Relaxed surfaces of Zr4SiC2 (Cmcm)

Miller indices refer to the conventional cell with roughly a = 3.4 Å, b = 11.3 Å, c = 11.7 Å. A slab's termination, or an adsorbate's site, needn't be the most stable one. Unless it was free, the lattice is the bulk crystal's, which may come from another functional.

A (130) slab (16 C, 8 Si and 32 Zr atoms), relaxed in RPBE:
56
Lattice="7.674 0 0 0 11.7738 0 0 0 24.3035" pbc="T T F"
Si 7.44 8.83 7.343
Zr 2.407 8.83 7.677
Zr 5.244 7.161 7.943
Zr 5.244 10.499 7.943
C 3.014 6.678 8.152
C 3.014 10.983 8.152
C 5.988 0.724 8.524
C 5.988 5.162 8.524
Zr 0.628 5.994 8.514
Zr 0.628 11.666 8.514
Si 1.574 2.943 8.795
Zr 3.773 1.236 8.9
Zr 3.773 4.651 8.9
Zr 6.589 2.943 8.952
Zr 0.11 8.83 10.128
Si 5.116 8.83 10.099
Zr 2.888 7.189 10.425
Zr 2.888 10.472 10.425
C 0.615 6.605 10.659
C 0.615 11.055 10.659
Zr 6.004 5.895 10.911
Zr 6.004 11.766 10.911
C 3.708 0.725 11.105
C 3.708 5.162 11.105
Zr 1.456 1.293 11.361
Zr 1.456 4.594 11.361
Zr 4.265 2.943 11.573
Si 6.909 2.943 11.612
Si 2.75 8.83 12.691
Zr 5.393 8.83 12.731
Zr 0.529 7.18 12.942
Zr 0.529 10.481 12.942
C 5.951 6.612 13.198
C 5.951 11.049 13.198
Zr 3.655 0.008 13.393
Zr 3.655 5.879 13.393
C 1.369 0.719 13.644
C 1.369 5.168 13.644
Zr 6.771 1.302 13.879
Zr 6.771 4.585 13.879
Zr 1.875 2.943 14.176
Si 4.543 2.943 14.205
Zr 5.885 7.123 15.404
Zr 3.07 8.83 15.351
Zr 5.885 10.538 15.404
Si 0.41 8.83 15.508
Zr 1.357 0.107 15.789
Zr 1.357 5.78 15.789
C 3.67 6.611 15.779
C 3.67 11.049 15.779
C 6.645 0.791 16.152
C 6.645 5.096 16.152
Zr 4.414 1.274 16.361
Zr 4.414 4.612 16.361
Zr 7.251 2.943 16.626
Si 2.218 2.943 16.961

A (130) slab with O added as an adsorbate (16 C, 1 O, 8 Si and 32 Zr atoms), relaxed in RPBE with the first 28 atoms held:
57
Lattice="7.674 0 0 0 11.7738 0 0 0 24.3035" pbc="T T F"
Si 7.44 8.83 6.093
Zr 2.407 8.83 6.427
Zr 5.244 7.161 6.693
Zr 5.244 10.499 6.693
C 3.014 6.678 6.902
C 3.014 10.983 6.902
C 5.988 0.724 7.274
C 5.988 5.162 7.274
Zr 0.628 5.994 7.264
Zr 0.628 11.666 7.264
Si 1.574 2.943 7.545
Zr 3.773 1.236 7.65
Zr 3.773 4.651 7.65
Zr 6.589 2.943 7.702
Si 5.116 8.83 8.849
Zr 0.11 8.83 8.878
Zr 2.888 7.189 9.175
Zr 2.888 10.472 9.175
C 0.615 6.605 9.409
C 0.615 11.055 9.409
Zr 6.004 5.895 9.661
Zr 6.004 11.766 9.661
C 3.708 0.725 9.855
C 3.708 5.162 9.855
Zr 1.456 1.293 10.111
Zr 1.456 4.594 10.111
Zr 4.265 2.943 10.323
Si 6.909 2.943 10.362
Si 2.753 8.83 11.441
Zr 5.397 8.83 11.484
Zr 0.529 7.182 11.685
Zr 0.529 10.479 11.685
C 5.952 6.61 11.962
C 5.952 11.051 11.962
Zr 3.655 0.017 12.151
Zr 3.655 5.87 12.151
C 1.365 0.72 12.402
C 1.365 5.167 12.402
Zr 6.769 1.298 12.622
Zr 6.769 4.589 12.622
Zr 1.891 2.943 12.895
Si 4.541 2.943 12.96
Zr 3.036 8.83 14.101
Zr 5.854 7.108 14.173
Zr 5.854 10.552 14.173
Si 0.378 8.83 14.259
Zr 1.374 0.141 14.544
Zr 1.374 5.746 14.544
C 3.66 6.62 14.541
C 3.66 11.04 14.541
C 6.676 0.762 14.824
C 6.676 5.124 14.824
Zr 4.446 1.346 15.189
Zr 4.446 4.541 15.189
Zr 7.129 2.943 15.463
Si 2.108 2.943 15.609
O 5.311 2.943 16.37
